Relaxed structures from a DFT study of an O vacancy near the interface of SiO2 on Si3N4

They can include metastable forms and reference structures, such as a clean host or a free molecule. Learned potentials proposed many of the starting structures, and made any amorphous part.

A periodic cell (H11N81O74Si97), relaxed in HSE06:
263
Lattice="11.3 0 0 0 11.3 0 0.0291 0.0511 25.4063" pbc="T T T"
O 6.289 10.121 0.137
Si 6.811 8.583 0.227
Si 3.209 9.724 0.318
O 10.428 10.555 0.326
O 8.996 5.887 0.362
N 1.821 6.5 0.367
N 10.704 7.853 0.421
Si 9.633 2.264 0.703
N 4.168 8.356 0.826
O 4.995 5.924 0.854
N 1.655 9.285 0.872
O 11.076 2.964 0.966
Si 1.155 2.052 1.07
Si 6.125 4.791 1.107
N 3.777 11.139 1.094
N 8.29 3.097 1.295
Si 3.49 3.84 1.343
Si 5.508 10.894 1.287
Si 10.003 6.604 1.407
N 6.269 1.021 1.627
O 2.559 2.556 1.702
N 9.268 0.883 1.829
N 5.093 3.504 1.75
N 6.616 7.951 1.827
Si 10.612 11.124 1.87
N 11.207 5.513 2.004
Si 1.528 6.142 1.977
Si 7.774 1.593 2.075
N 0.675 0.882 2.197
N 2.716 4.971 2.348
N 7.114 5.276 2.444
Si 5.02 8.4 2.377
Si 1.297 9.198 2.575
Si 5.522 2.142 2.734
Si 8.034 3.886 2.811
N 5.2 10.041 2.802
N 9.146 7.106 2.893
H 10.267 9.058 2.942
N 10.977 9.776 2.851
Si 3.756 11.012 2.888
Si 7.391 6.919 2.953
N 1.469 7.551 3.085
N 7.081 2.532 3.418
Si 10.979 4.617 3.456
H 3.629 6.859 3.476
N 2.379 10.183 3.512
N 4.31 1.253 3.641
N 0.87 3.419 3.739
N 9.49 3.845 3.742
N 4.394 7.477 3.696
Si 0.704 1.686 3.819
Si 2.373 4.233 3.851
H 9.727 1.868 4.096
N 10.463 1.273 4.441
Si 9.65 6.715 4.53
N 11.156 5.995 4.641
N 6.82 7.376 4.579
N 2.403 5.659 4.737
Si 1.339 6.917 4.726
N 1.955 1.136 4.896
N 3.424 3.518 4.995
Si 3.519 1.855 5.104
N 8.434 5.553 5.112
Si 1.888 10.712 5.097
H 7.422 2.454 5.2
Si 5.239 7.199 5.16
Si 9.029 4.021 5.459
N 0.322 10.406 5.672
Si 10.28 0.303 5.776
N 9.26 7.777 5.841
Si 7.781 6.846 5.918
N 8.063 2.709 5.961
Si 3.303 4.982 5.96
N 4.863 5.658 6.019
N 1.855 7.691 6.215
N 3.066 10.136 6.238
N 8.917 10.678 6.271
H 10.842 5.006 6.37
H 5.547 10.662 6.425
N 5.059 8.268 6.553
N 4.171 1.527 6.683
N 10.169 4.306 6.658
Si 3.351 8.517 6.795
Si 9.289 9.08 6.889
Si 4.274 11.125 6.969
N 10.727 0.846 7.313
N 2.282 5.164 7.374
Si 5.789 5.266 7.43
N 6.998 6.55 7.393
Si 0.349 10.634 7.377
Si 7.466 2.486 7.549
N 6.06 3.538 7.649
Si 1.831 6.786 7.742
N 7.689 9.157 7.732
Si 7.975 10.891 7.743
Si 6.323 8.131 7.846
N 6.791 0.866 7.913
N 10.753 9.279 7.948
N 1.627 0.203 8.138
Si 4.674 2.541 8.083
Si 10.252 3.792 8.246
N 0.584 3.153 8.272
N 3.165 7.687 8.325
Si 0.528 1.489 8.407
N 8.926 2.712 8.504
Si 1.956 4.059 8.63
N 4.209 10.84 8.697
N 4.905 5.539 8.849
N 3.264 3.083 8.878
N 0.585 6.947 8.94
Si 5.658 0.367 9.23
N 8.872 11.158 9.182
Si 0.238 8.6 9.296
Si 4.299 7.012 9.437
Si 2.589 10.967 9.428
N 5.618 8.143 9.46
Si 9.406 1.453 9.576
N 10.221 4.856 9.59
H 5.278 4.981 9.607
N 5.09 1.854 9.704
N 1.688 9.546 9.861
N 11.085 1.26 9.965
H 9.374 4.829 10.137
N 1.708 4.828 10.162
Si 0.247 5.738 10.202
N 6.464 10.647 10.292
Si 3.561 2.293 10.411
N 2.404 0.991 10.663
Si 8.049 11.178 10.671
Si 5.869 9.137 10.837
N 10.904 8.678 10.887
N 8.439 1.574 10.972
N 3.863 6.491 11.029
H 8.799 7.035 11.039
Si 2.927 5.021 11.346
Si 0.649 0.855 11.365
Si 1.172 9.209 11.458
N 3.668 3.474 11.705
N 11.17 6.251 11.839
Si 9.974 7.536 11.765
O 7.051 8.745 11.916
N 4.475 9.169 11.907
N 8.706 10.757 12.225
Si 3.765 7.636 12.31
N 0.949 10.673 12.269
N 2.04 8.015 12.394
Si 9.083 1.169 12.482
N 10.787 1.589 12.588
O 2.236 5.419 12.774
O 5.602 4.741 12.928
Si 1.156 6.617 12.93
Si 7.44 9.939 12.993
N 6.091 11.063 13.024
Si 4.527 3.535 13.247
N 9.611 8.166 13.315
Si 4.617 10.24 13.306
H 10.177 8.984 13.511
O 3.27 11.12 13.507
O 5.411 2.243 13.585
O 8.041 1.64 13.661
N 4.658 7.055 13.746
Si 1.709 10.746 13.787
Si 6.511 1.146 13.946
Si 6.01 5.965 13.905
O 7.456 6.755 13.887
Si 0.116 1.88 14.127
O 1.174 3.089 14.198
O 0.844 6.889 14.51
Si 8.411 7.946 14.513
O 0.939 0.573 14.612
O 3.595 3.734 14.604
N 7.571 9.446 14.643
O 1.523 9.431 14.674
N 4.854 9.548 14.891
O 10.248 2.143 15.191
Si 4.524 7.921 15.236
O 6.199 5.163 15.312
Si 2.241 3.297 15.413
O 6.397 0.534 15.459
Si 1.539 8.027 15.454
Si 6.288 10.197 15.624
O 3.057 7.632 15.825
O 9.112 7.77 15.955
O 2.423 1.886 16.245
O 5.64 7.401 16.321
O 1.534 4.376 16.448
Si 6.339 5.972 16.7
Si 10.243 1.992 16.791
O 10.511 5.809 16.817
O 0.834 8.25 16.881
O 8.76 1.549 17.173
Si 9.303 6.796 17.225
O 6.156 9.976 17.238
O 0.093 0.981 17.275
O 7.831 6.098 17.319
Si 1.698 0.912 17.374
Si 0.213 4.676 17.384
O 10.576 3.381 17.504
O 1.966 10.59 17.488
O 5.487 5.127 17.738
Si 1.213 9.269 18.097
O 4.703 2.796 18.376
Si 7.989 1.788 18.56
O 7.294 3.252 18.605
O 9.658 7.512 18.648
Si 5.844 10.778 18.619
O 6.851 0.702 18.715
O 2.278 1.584 18.731
Si 5.82 3.913 18.731
O 11.081 9.701 18.725
O 4.392 0.174 18.77
O 0.588 5.095 18.883
Si 3.84 1.655 19.135
O 2.092 8.435 19.203
Si 9.976 8.839 19.541
O 9.063 1.494 19.721
O 8.557 9.556 19.798
O 6.04 9.848 19.937
O 5.746 4.636 20.169
O 3.829 6.573 20.159
Si 0.732 4.98 20.483
Si 2.504 7.479 20.461
O 3.928 2.139 20.673
O 1.835 3.822 20.714
O 1.312 6.451 20.897
Si 7.366 9.843 20.873
Si 4.827 5.631 21.042
O 10.616 8.727 21.04
Si 8.995 0.98 21.252
O 10.646 4.564 21.27
Si 3.13 3.269 21.505
O 7.685 11.323 21.506
O 10.257 11.339 21.61
O 2.902 8.419 21.737
O 3.978 4.586 21.946
O 9.022 2.39 22.048
O 5.732 6.56 21.974
O 7.228 8.72 22.033
Si 10.845 9.93 22.133
O 1.125 10.227 22.363
Si 10.054 3.581 22.461
O 2.677 2.504 22.822
Si 6.753 7.408 22.885
O 0.027 2.804 23.046
Si 2.201 9.189 22.967
O 8.031 6.493 23.289
O 10.141 9.427 23.491
Si 1.462 3.052 23.709
O 9.287 4.35 23.663
O 1.57 4.725 23.749
O 1.322 8.105 23.799
O 3.222 9.818 24.068
Si 8.299 5.367 24.438
N 6.009 7.749 24.387
Si 2.692 5.607 24.598
H 9.556 1.84 24.732
O 1.531 1.973 24.92
O 6.896 4.766 25.033
Si 4.591 7.097 25.144
Si 9.911 9.232 25.075
O 3.402 4.256 25.2
O 8.387 8.813 25.281
Si 1.065 7.993 25.392

A periodic cell (H22N162O149Si194, charge +2), relaxed in HSE06:
527
Lattice="11.3 11.3 0 -11.3 11.3 0 0.0291 0.0511 25.4063" pbc="T T T"
O -4.989 10.135 0.13
O 6.292 10.237 0.124
Si -4.432 8.612 0.231
Si 7.027 8.825 0.248
O -2.23 5.852 0.344
N 1.848 6.491 0.295
O 8.549 9.112 0.289
Si -8.084 9.725 0.297
Si 3.236 9.711 0.319
O -0.814 10.582 0.336
O 10.667 10.67 0.323
O -2.335 17.277 0.296
N 1.792 17.751 0.343
Si 5.277 7.253 0.41
N -0.565 7.859 0.412
N -0.56 19.182 0.432
Si -1.667 2.235 0.675
O 5.054 5.723 0.679
Si -1.701 13.563 0.689
N -7.095 8.369 0.789
O 4.996 17.236 0.786
O -0.201 2.915 0.909
N 1.689 9.258 0.86
O -0.25 14.25 0.945
N 1.693 20.545 0.885
Si 1.129 1.937 1.023
N 4.172 8.378 0.979
Si -5.048 15.9 1.002
N -7.519 11.137 1.086
N 3.782 11.142 1.091
Si 1.137 13.342 1.053
Si 6.127 16.121 1.087
Si 3.531 3.814 1.24
N -2.963 3.106 1.297
Si -5.793 10.87 1.286
Si 5.506 11.006 1.278
N -3.058 14.391 1.308
Si 3.472 15.146 1.334
Si -1.271 6.609 1.398
Si -1.307 17.93 1.375
O -8.745 13.846 1.45
N 6.27 12.418 1.598
N -6.185 14.708 1.621
N 6.483 7.864 1.726
N -5.013 12.279 1.653
O 2.547 13.851 1.666
N 5.084 14.855 1.748
N -4.667 7.962 1.82
N -2.031 12.188 1.828
N 9.258 12.151 1.808
Si -0.675 11.14 1.887
Si 10.645 11.148 1.912
N -0.023 5.527 1.975
Si 1.59 6.166 1.988
N -0.132 16.815 1.988
Si 1.504 17.432 1.966
Si -3.528 12.868 2.107
Si 7.791 12.925 2.083
N 0.685 12.187 2.204
N 0.698 0.888 2.258
N 2.761 4.939 2.265
N 2.693 16.266 2.344
N -4.166 5.295 2.416
Si -6.272 8.391 2.363
N -4.203 16.533 2.388
Si 5.012 8.566 2.538
Si 1.324 9.218 2.567
Si 1.303 20.482 2.576
Si -5.789 13.398 2.72
Si 5.535 13.515 2.737
Si -3.233 3.919 2.799
N -0.295 9.773 2.844
N -6.111 10.028 2.801
N 5.285 10.183 2.83
Si -3.275 15.164 2.847
N -2.204 18.424 2.848
N -0.322 21.067 2.847
Si -3.894 6.931 2.947
N -2.126 7.102 2.877
H -1.003 9.054 2.948
Si -7.555 10.995 2.88
Si 3.763 11.093 2.894
H -1.045 20.366 2.942
Si -3.933 18.142 2.95
N 1.54 7.562 3.073
N 1.458 18.837 3.075
Si -0.282 4.626 3.44
N -4.251 13.826 3.431
N 7.101 13.876 3.414
N -8.93 10.179 3.514
N 2.421 10.194 3.498
Si -0.336 15.92 3.45
H 3.639 18.139 3.459
H 3.442 7.27 3.57
N -7.024 12.556 3.613
N 4.312 12.619 3.627
N 0.919 3.428 3.692
N -1.772 3.867 3.726
N -6.895 7.458 3.673
N 0.86 14.726 3.733
Si 2.424 4.233 3.809
N 4.375 7.594 3.771
Si 0.708 12.993 3.823
N -1.816 15.132 3.753
Si 0.718 1.704 3.85
Si 2.363 15.543 3.858
H -1.565 1.901 4.118
H -1.552 13.209 4.137
N -0.835 12.563 4.43
N -0.832 1.297 4.453
Si -1.636 6.718 4.525
N 6.782 7.378 4.526
Si -1.665 18.04 4.494
N -0.12 6.008 4.614
N -4.47 7.38 4.566
N -0.167 17.31 4.617
N 2.441 5.665 4.679
Si 1.358 6.909 4.735
N 2.391 16.966 4.737
Si 1.331 18.223 4.727
N -9.34 12.443 4.916
N 1.971 12.438 4.882
N 3.456 3.521 4.964
N 3.413 14.834 5.001
N -2.9 16.872 5.041
N -2.853 5.558 5.088
Si -9.412 10.713 5.106
Si 1.904 10.718 5.103
Si -7.775 13.154 5.109
Si 3.522 13.178 5.116
Si -6.055 7.199 5.15
Si 5.226 7.207 5.205
H -3.874 13.761 5.215
H 7.426 13.781 5.206
Si -2.252 4.032 5.456
Si -2.285 15.354 5.474
N 0.337 10.406 5.661
N 0.318 21.712 5.666
N -2.027 7.777 5.83
Si -1.014 11.599 5.772
Si 10.28 11.612 5.783
N -2.064 19.095 5.802
Si 3.306 4.982 5.942
Si -3.511 6.849 5.908
Si -3.531 18.162 5.887
N 4.864 5.661 6.015
N -3.231 14.03 5.965
N 8.078 14.024 5.957
Si 3.299 16.299 5.966
N 4.866 16.96 6.006
N 1.881 7.682 6.205
N -8.228 10.138 6.231
N 3.081 10.136 6.233
N 1.847 18.998 6.211
N -2.376 10.675 6.263
N 8.915 10.683 6.265
H -0.446 5.025 6.391
H -5.749 10.665 6.419
H 5.555 10.673 6.408
H -0.542 16.426 6.428
N -6.237 8.269 6.54
N 5.075 8.279 6.575
N -1.121 4.322 6.658
N -7.118 12.83 6.675
N 4.179 12.833 6.676
N -1.196 15.704 6.699
Si -7.945 8.517 6.792
Si 3.363 8.526 6.815
Si -2.003 9.08 6.887
Si -2.008 20.387 6.882
Si -7.02 11.124 6.97
Si 4.288 11.133 6.969
N -0.571 0.846 7.317
N 2.279 5.156 7.344
N -0.565 12.148 7.301
N -4.296 6.549 7.377
Si 0.357 10.638 7.375
N 2.282 16.474 7.374
Si -5.505 16.562 7.43
Si 5.793 16.568 7.421
N -4.3 17.853 7.361
Si 0.349 21.931 7.378
Si 7.475 13.79 7.549
Si -3.827 13.786 7.557
N -5.235 14.839 7.641
N 6.066 14.84 7.638
Si 1.841 6.78 7.745
N -3.604 9.154 7.721
N 7.7 9.156 7.728
Si -3.317 10.89 7.743
Si 7.981 10.896 7.747
Si 1.828 18.094 7.747
Si -4.972 8.13 7.842
Si 6.34 8.131 7.865
N -0.536 9.278 7.935
N -4.501 12.167 7.906
N 6.797 12.169 7.908
N -0.547 20.57 7.936
N -9.67 11.499 8.131
N 1.633 11.513 8.129
Si -6.618 13.84 8.086
Si 4.678 13.849 8.086
Si -1.041 3.792 8.248
N 0.574 14.468 8.24
N 0.591 3.151 8.26
N 3.176 7.678 8.327
Si -1.058 15.111 8.263
N 3.168 18.991 8.319
Si 0.535 1.487 8.412
Si 0.531 12.801 8.399
N -2.366 2.711 8.5
N -2.366 14.01 8.503
Si 1.962 4.057 8.622
Si 1.952 15.364 8.627
N -7.088 10.841 8.692
N 4.216 10.84 8.689
N 4.916 5.541 8.845
N 4.908 16.841 8.837
N 0.588 6.946 8.926
N -8.027 14.386 8.873
N 3.259 14.381 8.869
N 0.578 18.244 8.939
N -2.418 11.157 9.178
N 8.879 11.158 9.182
Si -5.636 11.663 9.23
Si 5.664 11.669 9.232
Si 0.243 8.601 9.291
Si 0.23 19.898 9.3
Si 4.311 7.009 9.449
Si -8.711 10.963 9.428
Si 2.59 10.972 9.425
Si 4.303 18.314 9.435
N -5.676 8.142 9.451
N 5.632 8.137 9.466
N -1.071 4.857 9.587
Si -1.888 12.753 9.579
Si 9.411 12.754 9.58
N -1.083 16.158 9.615
H -6.022 16.272 9.601
H 5.281 16.285 9.597
N -6.203 13.153 9.699
N 5.091 13.157 9.697
N 1.693 9.547 9.85
N 1.682 20.844 9.856
N -0.21 1.262 9.965
N -0.206 12.571 9.958
H -1.911 4.817 10.145
N 1.722 4.838 10.146
Si 0.254 5.74 10.198
H -1.898 16.077 10.204
N 1.71 16.127 10.16
Si 0.25 17.039 10.214
N -4.826 10.641 10.282
N 6.47 10.643 10.287
Si -7.734 13.591 10.412
Si 3.561 13.596 10.409
Si -3.243 11.172 10.671
Si 8.055 11.175 10.675
N -8.893 12.292 10.654
N 2.408 12.293 10.656
Si -5.422 9.133 10.837
Si 5.879 9.134 10.848
N -0.39 8.675 10.88
N -0.4 19.975 10.89
N 3.877 6.484 11.035
H -2.497 7.037 11.034
N -2.857 12.87 10.97
N 8.443 12.871 10.972
N 3.866 17.791 11.023
H -2.498 18.325 11.043
Si 2.934 5.016 11.345
Si 2.931 16.321 11.346
Si 0.651 0.854 11.369
Si 0.651 12.157 11.365
Si 1.18 9.207 11.453
Si 1.172 20.507 11.46
N -7.629 14.77 11.705
N 3.672 14.775 11.699
N -0.125 6.251 11.831
Si -1.324 7.536 11.764
N -0.124 17.553 11.846
Si -1.329 18.83 11.773
O -4.239 8.743 11.912
O 7.064 8.737 11.916
N -6.818 9.166 11.901
N 4.483 9.159 11.909
N -2.588 10.755 12.224
N 8.713 10.754 12.225
Si -7.53 7.635 12.31
Si 3.773 7.628 12.321
N -10.345 10.673 12.266
N 0.954 10.673 12.26
N 2.046 8.01 12.386
N 2.044 19.315 12.391
Si -2.215 12.467 12.484
Si 9.087 12.467 12.485
N -0.508 1.589 12.588
N -0.511 12.889 12.586
O 2.235 5.412 12.768
O 2.242 16.72 12.774
Si 1.159 6.614 12.926
O 5.604 16.04 12.93
Si 1.163 17.919 12.937
Si -3.853 9.935 12.996
Si 7.453 9.929 12.998
N 6.099 11.05 13.023
N -5.201 11.058 13.019
O -5.702 16.028 12.964
Si 4.534 14.83 13.242
N -1.686 8.163 13.316
Si -6.675 10.237 13.303
Si 4.621 10.234 13.306
Si -6.781 14.823 13.261
N -1.701 19.451 13.324
H -1.112 8.973 13.521
O -8.022 11.119 13.495
O 3.272 11.114 13.501
H -1.12 20.254 13.539
O -5.899 13.528 13.586
O 5.415 13.533 13.564
N -6.644 7.054 13.748
O -3.259 12.942 13.657
O 8.043 12.936 13.659
N 4.651 7.047 13.765
Si -9.58 10.747 13.784
Si 1.711 10.744 13.784
Si -5.289 5.964 13.908
O -3.844 6.756 13.884
Si -4.787 12.442 13.944
Si 6.514 12.44 13.94
O -3.857 18.031 13.941
Si -5.307 17.247 13.952
Si 0.116 1.875 14.131
Si 0.116 13.181 14.129
O 1.158 3.096 14.22
O 1.177 14.388 14.194
O 0.847 6.883 14.505
Si -2.888 7.942 14.516
O 0.847 18.196 14.513
Si -2.893 19.232 14.533
O 3.582 3.719 14.614
N -3.727 9.444 14.646
N 7.572 9.437 14.646
O -10.345 11.877 14.609
O 0.937 11.869 14.608
O 3.603 15.017 14.599
O 1.52 9.425 14.664
O 1.532 20.734 14.673
N -6.445 9.548 14.889
N 4.852 9.542 14.889
O -1.059 2.111 15.19
Si -6.778 7.921 15.239
O -1.049 13.448 15.194
O -5.095 5.166 15.316
Si 4.518 7.919 15.253
Si 2.231 3.29 15.43
Si 1.534 8.025 15.449
Si 2.246 14.594 15.408
O -5.157 16.452 15.372
O -4.898 11.832 15.458
O 6.395 11.831 15.454
Si 1.54 19.335 15.459
Si -5.014 10.197 15.628
Si 6.287 10.193 15.612
O 3.049 7.638 15.84
O 3.056 18.938 15.835
O -2.19 7.765 15.96
O -2.177 19.075 15.972
O -5.662 7.403 16.325
O 5.624 7.4 16.35
O -8.883 13.184 16.27
O 2.4 13.186 16.252
O 1.561 15.697 16.429
O 1.524 4.368 16.471
Si -4.966 5.973 16.705
Si -4.973 17.276 16.747
Si -1.07 1.972 16.789
O -0.795 5.811 16.838
Si -1.055 13.31 16.796
O -0.775 17.11 16.832
O 0.816 8.247 16.872
O 0.822 19.568 16.88
Si -2.006 6.799 17.237
O -5.164 9.993 17.245
O 6.149 9.96 17.221
O 8.746 12.817 17.161
O -2.56 12.944 17.185
Si -1.989 18.091 17.234
O 0.089 0.978 17.295
O -3.478 6.106 17.339
O 0.067 12.259 17.274
O -3.461 17.395 17.32
Si 0.19 4.659 17.387
Si -9.607 12.213 17.402
Si 1.674 12.203 17.374
Si 0.25 15.987 17.378
O -0.757 3.371 17.493
O -9.338 10.593 17.531
O 1.959 10.58 17.487
O -0.664 14.68 17.515
O 5.476 16.42 17.733
O -5.782 16.474 17.859
Si 1.206 9.258 18.085
Si 1.211 20.559 18.113
O 4.677 14.09 18.372
Si 7.958 13.059 18.535
O -6.609 14.149 18.504
Si -5.457 10.798 18.627
Si 5.81 10.755 18.591
Si -3.317 13.121 18.588
O 7.272 14.525 18.586
O -1.64 7.516 18.663
O -0.213 9.707 18.727
O 4.364 11.457 18.741
O -4.447 12.022 18.708
O 6.821 11.974 18.712
O 2.254 12.871 18.736
O -4.014 14.579 18.735
Si 5.803 15.201 18.721
O -1.641 18.794 18.671
O -6.903 11.505 18.816
O -9.031 12.899 18.76
O -0.214 20.979 18.776
O 0.559 5.054 18.903
Si -5.481 15.256 18.856
O 0.653 16.406 18.872
Si 3.821 12.938 19.121
O 2.06 8.389 19.199
Si -7.478 12.97 19.195
O 2.098 19.698 19.191
Si -1.316 8.85 19.542
Si -1.339 20.12 19.566
O 9.027 12.743 19.702
O -2.226 12.78 19.724
O 8.526 9.522 19.805
O -2.724 9.583 19.793
O 5.989 9.795 19.895
O -5.249 9.859 19.94
O 3.785 6.53 20.235
O 5.744 15.92 20.161
O 3.851 17.883 20.236
O -5.581 15.958 20.318
Si 0.666 4.953 20.497
Si 2.455 7.45 20.468
Si 0.775 16.269 20.47
Si 2.509 18.779 20.476
O 3.933 13.39 20.669
O 1.867 15.107 20.726
O 1.746 3.789 20.798
Si 7.303 9.804 20.837
O -7.446 13.417 20.757
O 1.263 6.417 20.934
Si -3.919 9.845 20.865
O 1.327 17.738 20.922
O -0.666 8.758 21.047
Si 4.854 16.906 21.076
O -0.742 20.032 21.093
Si 4.749 5.615 21.174
Si 8.876 12.252 21.23
O -0.62 15.833 21.236
O -0.716 4.518 21.293
Si -2.314 12.286 21.256
O -3.612 11.319 21.521
O 7.58 11.282 21.485
Si 3.16 14.532 21.505
Si 3.042 3.238 21.573
O -1.039 11.369 21.64
O 2.879 8.412 21.724
O 10.141 11.341 21.654
O 2.844 19.79 21.712
O -5.476 6.509 21.977
O -4.014 8.699 22.011
O 7.148 8.686 22.017
O -2.323 13.712 22.037
O 8.797 13.692 21.989
O 4.017 15.831 21.962
O 3.86 4.564 22.052
Si -0.439 9.96 22.135
O 5.559 6.56 22.207
Si -0.526 21.249 22.164
Si -1.374 3.485 22.398
O 1.144 10.259 22.394
Si -1.217 14.848 22.409
O 1.049 21.573 22.406
O -0.168 2.479 22.833
O 2.69 13.754 22.82
Si -4.467 7.385 22.865
Si 6.741 7.398 22.913
O -8.747 13.762 22.89
Si -9.148 9.222 22.959
Si 2.216 9.198 22.955
O 0.012 13.97 22.956
O -3.28 17.744 23.193
O -3.188 6.468 23.287
O -1.129 9.445 23.503
O -1.238 20.767 23.547
O -1.884 15.672 23.646
Si 1.173 2.63 23.652
O -1.999 4.262 23.679
Si 1.42 14.233 23.659
O 1.46 15.907 23.745
O 1.327 8.102 23.77
O 1.26 19.449 23.793
O 1.021 4.304 24.022
O 3.67 17.844 24
O -8.111 9.843 24.056
O 3.269 9.761 24.078
Si -2.96 5.333 24.432
N -5.177 7.772 24.379
Si -2.932 16.659 24.357
N 6.282 7.837 24.533
Si 2.546 16.792 24.573
H 9.519 13.106 24.711
H -1.817 13.159 24.716
Si 2.041 5.158 24.838
O 1.298 1.588 24.869
O 1.479 13.194 24.903
O -4.306 15.97 24.927
O -4.37 4.764 25.035
O 3.338 4.3 25.072
Si -6.591 7.165 25.113
Si -1.347 9.269 25.083
Si -1.225 20.654 25.148
O 3.366 15.538 25.189
Si 1.069 8.021 25.35
O -2.853 8.859 25.352
Si 1.099 19.274 25.382
